Relaxed point defects in PbS2Na2 (P-3m1)

Each is one defect in a periodic cell, named by the atoms that it adds and removes. Nearby atoms may have rearranged, and its site needn't be the most stable one. Unless it was free, the lattice is the bulk crystal's, which may come from another functional.

Cl in place of one S atom (ClNa20Pb10S19, charge +1), loosely relaxed in r2SCAN:
50
Lattice="6.6625 -3.8466 7.1452 8.8834 0 -7.1452 4.4417 7.6932 7.1452" pbc="T T T"
Na 11.029 -1.287 -2.668
Na 8.898 2.488 -2.339
S 13.246 -2.537 -1.717
S 6.609 1.185 -1.718
S 11.242 1.254 -1.722
Pb 4.467 0.031 -0.163
Pb 13.12 0.083 -0.13
Pb 11.091 3.909 -0.008
Pb 8.792 -0.16 0.05
Pb 6.659 3.83 0.126
S 11.096 -1.251 1.631
S 8.812 2.613 1.608
S 11.171 6.36 1.636
S 6.776 -1.343 1.701
S 13.317 2.517 1.675
S 4.525 2.639 1.681
Cl 15.582 -1.349 2.065
Na 2.352 1.266 2.543
Na 11.018 1.322 2.534
Na 8.969 -2.642 2.63
Na 13.288 -2.616 2.551
Na 6.667 1.213 2.608
Na 15.545 1.252 2.595
Na 13.329 5.025 2.636
Na 8.898 5.181 2.557
Na 11.151 -1.258 4.482
Na 4.545 2.634 4.535
Na 17.724 2.633 4.463
Na 8.808 2.655 4.461
Na 11.141 6.349 4.486
Na 6.677 6.374 4.509
Na 6.708 -1.361 4.64
Na 13.3 2.455 4.578
S 10.962 1.289 5.41
S 15.601 1.291 5.448
S 8.99 -2.603 5.485
S 6.713 1.251 5.467
S 13.326 5.057 5.484
S 4.397 5.213 5.456
S 8.901 5.167 5.467
Pb 9.048 0.143 6.982
Pb 15.574 3.845 7.031
Pb 4.487 7.424 7.099
Pb 6.714 3.762 7.194
Pb 11.112 3.891 7.151
S 13.301 2.512 8.792
S 8.843 2.607 8.779
S 6.58 6.374 8.787
Na 11.057 1.343 9.742
Na 8.884 5.214 9.704

Cl in place of one S atom (ClNa20Pb10S19, charge -1), relaxed in r2SCAN:
50
Lattice="6.6625 -3.8466 7.1452 8.8834 0 -7.1452 4.4417 7.6932 7.1452" pbc="T T T"
Na 11.047 -1.226 -2.724
S 13.233 -2.424 -1.743
S 6.488 1.17 -1.688
Na 8.822 2.646 -1.711
S 11.203 1.197 -1.608
Pb 4.603 -0.093 -0.108
Pb 13.295 0.013 -0.122
Pb 11.331 4.096 -0.02
Pb 8.993 -0.123 0.073
S 6.637 -1.29 1.592
S 4.406 2.442 1.585
S 8.863 2.507 1.611
S 11.04 -1.168 1.726
S 13.488 2.648 1.671
S 11.106 6.421 1.701
Na 8.889 -2.708 2.351
Na 6.687 1.249 2.513
Na 11.205 1.441 2.501
Na 8.895 5.052 2.524
Na 2.001 1.389 2.627
Na 13.322 5.193 2.596
Na 13.183 -2.598 2.666
Na 15.725 1.423 2.674
Cl 15.281 -1.099 2.82
Na 6.593 -1.364 4.327
Na 4.455 2.349 4.407
Na 11.049 -1.155 4.527
Na 13.531 2.6 4.514
Na 6.611 6.241 4.516
Na 11.148 6.314 4.548
Na 8.877 2.38 4.592
S 8.862 -2.645 5.143
S 11.312 1.407 5.339
S 4.474 4.817 5.319
S 6.596 1.093 5.418
S 8.914 5.02 5.371
S 15.845 1.525 5.488
S 13.419 5.123 5.452
Pb 8.608 -0.544 6.929
Pb 6.977 -3.511 7.018
Pb 15.703 3.838 7.031
Pb 11.015 3.685 7.069
Pb 6.623 3.842 7.137
Pb 13.053 0.05 7.231
S 6.565 6.492 8.737
S 13.207 2.368 8.841
S 8.939 2.689 8.813
Na 8.78 5.221 9.638
Na 10.919 1.121 9.669
Na 9.229 2.743 11.703

Cl in place of one S atom (ClNa20Pb10S19, atomic moments summing to 0.4 μB), relaxed in r2SCAN:
50
Lattice="6.6625 -3.8466 7.1452 8.8834 0 -7.1452 4.4417 7.6932 7.1452" pbc="T T T"
Na 11.041 -1.27 -2.695
Na 8.864 2.548 -2.029
S 13.244 -2.512 -1.748
S 6.541 1.164 -1.725
S 11.242 1.209 -1.688
Pb 4.566 -0.026 -0.132
Pb 0.237 0.054 -0.054
Pb 13.192 0.058 -0.131
Pb 11.227 4.049 -0.017
Pb 8.872 -0.164 0.078
Pb 6.564 3.869 0.127
S 4.468 2.581 1.633
S 8.793 2.583 1.606
S 11.183 6.381 1.65
S 6.728 -1.307 1.664
S 11.046 -1.199 1.671
S 13.39 2.57 1.66
Na 8.926 -2.678 2.529
Cl 15.425 -1.256 2.482
Na 11.08 1.398 2.517
Na 8.924 5.138 2.544
Na 13.211 -2.619 2.578
Na 6.649 1.236 2.579
Na 2.216 1.308 2.564
Na 15.609 1.322 2.627
Na 13.348 5.088 2.616
Na 6.663 -1.362 4.51
Na 11.118 -1.192 4.489
Na 13.37 2.489 4.541
Na 4.493 2.554 4.489
Na 8.811 2.564 4.491
Na 17.861 2.658 4.483
Na 6.665 6.312 4.523
Na 11.175 6.318 4.503
S 8.956 -2.62 5.343
S 6.647 1.198 5.438
S 11.072 1.362 5.381
S 4.434 5.082 5.426
S 8.927 5.119 5.425
S 15.683 1.404 5.468
S 13.385 5.062 5.467
Pb 8.835 -0.196 6.978
Pb 15.616 3.833 7.01
Pb 11.047 3.722 7.076
Pb 6.654 3.8 7.166
S 13.276 2.44 8.826
S 8.875 2.606 8.77
S 6.586 6.411 8.758
Na 11.013 1.263 9.73
Na 8.859 5.199 9.651
